Relaxed structures from a DFT study of CH2CH2OH adsorbed on Mo(110)

They can include metastable forms and reference structures, such as a clean host or a free molecule. Learned potentials proposed many of the starting structures, and made any amorphous part.

A slab (C2H5Mo64O), relaxed in rev-vdW-DF2 with the first 32 atoms held:
72
Lattice="10.9074 0 0 -3.6358 10.2836 0 0 0 22.5" pbc="T T F"
Mo 0 0 6
Mo 2.727 0 6
Mo 5.454 0 6
Mo 8.181 0 6
Mo -0.909 2.571 6
Mo 1.818 2.571 6
Mo 4.545 2.571 6
Mo 7.272 2.571 6
Mo -1.818 5.142 6
Mo 0.909 5.142 6
Mo 3.636 5.142 6
Mo 6.363 5.142 6
Mo -2.727 7.713 6
Mo 0 7.713 6
Mo 2.727 7.713 6
Mo 5.454 7.713 6
Mo 0.909 1.285 8.226
Mo 3.636 1.285 8.226
Mo 6.363 1.285 8.226
Mo 9.089 1.285 8.226
Mo 0 3.856 8.226
Mo 2.727 3.856 8.226
Mo 5.454 3.856 8.226
Mo 8.181 3.856 8.226
Mo -0.909 6.427 8.226
Mo 1.818 6.427 8.226
Mo 4.545 6.427 8.226
Mo 7.272 6.427 8.226
Mo -1.818 8.998 8.226
Mo 0.909 8.998 8.226
Mo 3.636 8.998 8.226
Mo 6.363 8.998 8.226
Mo 4.538 10.265 10.443
Mo 2.719 0.008 10.46
Mo 5.454 0.003 10.463
Mo -0.895 2.568 10.466
Mo 1.811 2.57 10.479
Mo 4.551 2.574 10.451
Mo 7.281 2.57 10.47
Mo -1.813 5.136 10.471
Mo 3.637 5.144 10.464
Mo 6.366 5.142 10.458
Mo 0.917 5.155 10.453
Mo -0.003 7.714 10.462
Mo 2.725 7.711 10.469
Mo 5.455 7.714 10.464
Mo 8.179 7.711 10.457
Mo 7.271 10.281 10.466
Mo 3.642 1.304 12.612
Mo 6.343 1.298 12.589
Mo 9.11 1.269 12.591
Mo 5.477 3.849 12.61
Mo 2.756 3.866 12.57
Mo 8.158 3.889 12.63
Mo -0.914 6.448 12.604
Mo 1.81 6.429 12.607
Mo 4.542 6.428 12.597
Mo 7.279 6.436 12.603
Mo -1.827 9.009 12.605
Mo 0.917 8.998 12.598
Mo 3.636 8.998 12.602
Mo 6.357 8.999 12.603
Mo 1 1.232 12.688
Mo -0.036 3.885 12.651
C 9.439 2.862 14.358
H 9.135 1.791 14.626
H 0.6 3.85 14.566
O 0.598 1.772 14.937
H 8.675 3.467 14.902
C -0.099 3.038 15.012
H 1.534 1.905 15.209
H -0.174 3.359 16.065

A slab (C2H5Mo64O), relaxed in rev-vdW-DF2 with the first 32 atoms held:
72
Lattice="10.9074 0 0 -3.6358 10.2836 0 0 0 22.5" pbc="T T F"
Mo 0 0 6
Mo 2.727 0 6
Mo 5.454 0 6
Mo 8.181 0 6
Mo -0.909 2.571 6
Mo 1.818 2.571 6
Mo 4.545 2.571 6
Mo 7.272 2.571 6
Mo -1.818 5.142 6
Mo 0.909 5.142 6
Mo 3.636 5.142 6
Mo 6.363 5.142 6
Mo -2.727 7.713 6
Mo 0 7.713 6
Mo 2.727 7.713 6
Mo 5.454 7.713 6
Mo 0.909 1.285 8.226
Mo 3.636 1.285 8.226
Mo 6.363 1.285 8.226
Mo 9.089 1.285 8.226
Mo 0 3.856 8.226
Mo 2.727 3.856 8.226
Mo 5.454 3.856 8.226
Mo 8.181 3.856 8.226
Mo -0.909 6.427 8.226
Mo 1.818 6.427 8.226
Mo 4.545 6.427 8.226
Mo 7.272 6.427 8.226
Mo -1.818 8.998 8.226
Mo 0.909 8.998 8.226
Mo 3.636 8.998 8.226
Mo 6.363 8.998 8.226
Mo 0.901 5.114 10.436
Mo -2.726 7.712 10.442
Mo 0.007 0.006 10.457
Mo 5.457 0.002 10.461
Mo 8.187 0.016 10.452
Mo 1.822 2.571 10.462
Mo 4.544 2.571 10.466
Mo 7.268 2.573 10.468
Mo 9.997 2.567 10.462
Mo 3.625 5.143 10.468
Mo 6.348 5.149 10.465
Mo 9.084 5.142 10.463
Mo 0.009 7.71 10.468
Mo 2.725 7.713 10.48
Mo 5.448 7.711 10.466
Mo -0.894 10.277 10.468
Mo 0.905 1.297 12.598
Mo 3.656 1.266 12.6
Mo 6.368 1.269 12.61
Mo 9.092 1.303 12.61
Mo 0.008 3.84 12.599
Mo 8.182 3.847 12.598
Mo 2.715 3.868 12.61
Mo 5.427 3.89 12.604
Mo -0.961 6.414 12.568
Mo 1.8 6.404 12.618
Mo 7.254 6.454 12.616
Mo -1.808 8.984 12.606
Mo 6.426 9.023 12.559
Mo 3.624 9.056 12.586
Mo 4.595 6.428 12.666
Mo 0.873 8.958 12.682
O 3.981 7.776 14.486
C 1.525 7.57 14.613
H 0.972 8.548 14.768
H 4.797 8.003 14.985
H 0.84 6.829 15.058
C 2.798 7.602 15.413
H 2.975 6.655 15.941
H 2.868 8.456 16.105

A slab (C2H5Mo64O), relaxed in rev-vdW-DF2 with the first 32 atoms held:
72
Lattice="10.9074 0 0 -3.6358 10.2836 0 0 0 22.5" pbc="T T F"
Mo 0 0 6
Mo 2.727 0 6
Mo 5.454 0 6
Mo 8.181 0 6
Mo -0.909 2.571 6
Mo 1.818 2.571 6
Mo 4.545 2.571 6
Mo 7.272 2.571 6
Mo -1.818 5.142 6
Mo 0.909 5.142 6
Mo 3.636 5.142 6
Mo 6.363 5.142 6
Mo -2.727 7.713 6
Mo 0 7.713 6
Mo 2.727 7.713 6
Mo 5.454 7.713 6
Mo 0.909 1.285 8.226
Mo 3.636 1.285 8.226
Mo 6.363 1.285 8.226
Mo 9.089 1.285 8.226
Mo 0 3.856 8.226
Mo 2.727 3.856 8.226
Mo 5.454 3.856 8.226
Mo 8.181 3.856 8.226
Mo -0.909 6.427 8.226
Mo 1.818 6.427 8.226
Mo 4.545 6.427 8.226
Mo 7.272 6.427 8.226
Mo -1.818 8.998 8.226
Mo 0.909 8.998 8.226
Mo 3.636 8.998 8.226
Mo 6.363 8.998 8.226
Mo 0.015 0.006 10.45
Mo 3.635 5.125 10.448
Mo 2.726 0.002 10.459
Mo -0.91 2.57 10.464
Mo 1.817 2.571 10.467
Mo 4.542 2.571 10.459
Mo 7.269 2.57 10.464
Mo -1.819 5.142 10.457
Mo 0.912 5.146 10.466
Mo 6.357 5.14 10.465
Mo -2.727 7.719 10.464
Mo -0.001 7.714 10.463
Mo 2.739 7.706 10.473
Mo 5.447 7.719 10.466
Mo 1.824 10.28 10.463
Mo 4.553 10.275 10.467
Mo 0.908 1.271 12.606
Mo 3.637 1.288 12.596
Mo 6.364 1.313 12.58
Mo 9.095 1.306 12.583
Mo 8.186 3.847 12.615
Mo -0.001 3.853 12.598
Mo 2.737 3.86 12.605
Mo 5.453 3.88 12.605
Mo -0.901 6.424 12.61
Mo 1.804 6.411 12.586
Mo 4.567 6.431 12.636
Mo 7.342 6.377 12.583
Mo -1.842 8.991 12.607
Mo 0.877 8.997 12.574
Mo 6.364 8.977 12.631
Mo 3.63 8.993 12.692
C 4.863 8.129 14.376
H 2.893 9.244 14.515
H 4.859 7.033 14.68
H 5.88 8.492 14.715
C 3.814 8.888 15.187
H 8.269 0.36 15.252
H 3.288 8.223 15.889
O 4.274 9.997 15.901

A slab (C2H5Mo64O), relaxed in rev-vdW-DF2 with the first 32 atoms held:
72
Lattice="10.9074 0 0 -3.6358 10.2836 0 0 0 22.5" pbc="T T F"
Mo 0 0 6
Mo 2.727 0 6
Mo 5.454 0 6
Mo 8.181 0 6
Mo -0.909 2.571 6
Mo 1.818 2.571 6
Mo 4.545 2.571 6
Mo 7.272 2.571 6
Mo -1.818 5.142 6
Mo 0.909 5.142 6
Mo 3.636 5.142 6
Mo 6.363 5.142 6
Mo -2.727 7.713 6
Mo 0 7.713 6
Mo 2.727 7.713 6
Mo 5.454 7.713 6
Mo 0.909 1.285 8.226
Mo 3.636 1.285 8.226
Mo 6.363 1.285 8.226
Mo 9.089 1.285 8.226
Mo 0 3.856 8.226
Mo 2.727 3.856 8.226
Mo 5.454 3.856 8.226
Mo 8.181 3.856 8.226
Mo -0.909 6.427 8.226
Mo 1.818 6.427 8.226
Mo 4.545 6.427 8.226
Mo 7.272 6.427 8.226
Mo -1.818 8.998 8.226
Mo 0.909 8.998 8.226
Mo 3.636 8.998 8.226
Mo 6.363 8.998 8.226
Mo -3.634 10.279 10.448
Mo 2.728 0.006 10.454
Mo 5.452 -0.001 10.464
Mo 1.812 2.579 10.462
Mo 4.544 2.572 10.459
Mo 7.258 2.568 10.455
Mo 9.992 2.579 10.476
Mo -1.814 5.135 10.476
Mo 3.633 5.139 10.46
Mo 6.366 5.13 10.464
Mo 0.903 5.151 10.471
Mo -2.717 7.707 10.451
Mo 0.001 7.721 10.457
Mo 2.728 7.712 10.467
Mo 5.455 7.708 10.459
Mo 4.546 10.282 10.466
Mo 9.08 1.232 12.565
Mo 0.913 1.258 12.593
Mo 3.637 1.291 12.598
Mo 6.353 1.299 12.605
Mo 2.701 3.857 12.599
Mo 5.482 3.856 12.6
Mo 1.847 6.419 12.591
Mo 4.54 6.426 12.601
Mo 7.265 6.433 12.582
Mo -0.928 6.481 12.646
Mo -1.821 9.016 12.589
Mo 0.926 9.02 12.592
Mo 3.63 8.996 12.605
Mo 6.372 8.978 12.602
Mo -0.025 3.794 12.651
Mo 8.196 3.887 12.68
C -1.365 3.897 14.625
H -0.362 3.409 14.799
O -0.726 6.221 14.853
H 8.85 3.131 15.029
H -0.856 7.065 15.328
C -1.477 5.134 15.489
H 8.377 5.445 15.588
H -1.037 4.995 16.492

A slab (C2H5Mo64O), relaxed in rev-vdW-DF2 with the first 32 atoms held:
72
Lattice="10.9074 0 0 -3.6358 10.2836 0 0 0 22.5" pbc="T T F"
Mo 0 0 6
Mo 2.727 0 6
Mo 5.454 0 6
Mo 8.181 0 6
Mo -0.909 2.571 6
Mo 1.818 2.571 6
Mo 4.545 2.571 6
Mo 7.272 2.571 6
Mo -1.818 5.142 6
Mo 0.909 5.142 6
Mo 3.636 5.142 6
Mo 6.363 5.142 6
Mo -2.727 7.713 6
Mo 0 7.713 6
Mo 2.727 7.713 6
Mo 5.454 7.713 6
Mo 0.909 1.285 8.226
Mo 3.636 1.285 8.226
Mo 6.363 1.285 8.226
Mo 9.089 1.285 8.226
Mo 0 3.856 8.226
Mo 2.727 3.856 8.226
Mo 5.454 3.856 8.226
Mo 8.181 3.856 8.226
Mo -0.909 6.427 8.226
Mo 1.818 6.427 8.226
Mo 4.545 6.427 8.226
Mo 7.272 6.427 8.226
Mo -1.818 8.998 8.226
Mo 0.909 8.998 8.226
Mo 3.636 8.998 8.226
Mo 6.363 8.998 8.226
Mo -0.897 2.577 10.45
Mo 2.726 7.698 10.444
Mo -0.001 0.008 10.464
Mo 2.727 0.001 10.462
Mo 5.465 0 10.478
Mo 8.17 0.009 10.465
Mo 1.821 2.572 10.461
Mo 4.551 2.562 10.464
Mo 7.279 2.564 10.472
Mo 0.907 5.142 10.465
Mo 3.631 5.144 10.455
Mo 6.364 5.145 10.456
Mo 9.088 5.141 10.466
Mo -2.725 7.715 10.456
Mo 0.001 7.715 10.466
Mo 5.445 7.713 10.464
Mo 0.889 1.277 12.605
Mo 3.606 1.285 12.585
Mo 9.067 1.265 12.634
Mo 0.006 3.843 12.604
Mo 2.732 3.866 12.604
Mo 5.462 3.9 12.551
Mo 8.18 3.876 12.596
Mo -0.912 6.424 12.6
Mo 1.834 6.418 12.605
Mo 7.28 6.424 12.612
Mo 4.538 6.458 12.607
Mo -1.819 8.99 12.613
Mo 0.887 8.974 12.575
Mo 3.646 9.014 12.639
Mo 6.432 8.95 12.579
Mo 6.37 1.273 12.712
C 7.632 0.382 14.446
H 8.7 0.708 14.664
H 4.052 9.547 14.657
O 5.531 1.531 14.836
H 5.364 2.474 15.059
C 6.743 1.017 15.511
H 7.246 1.865 15.995
H 6.395 0.298 16.267
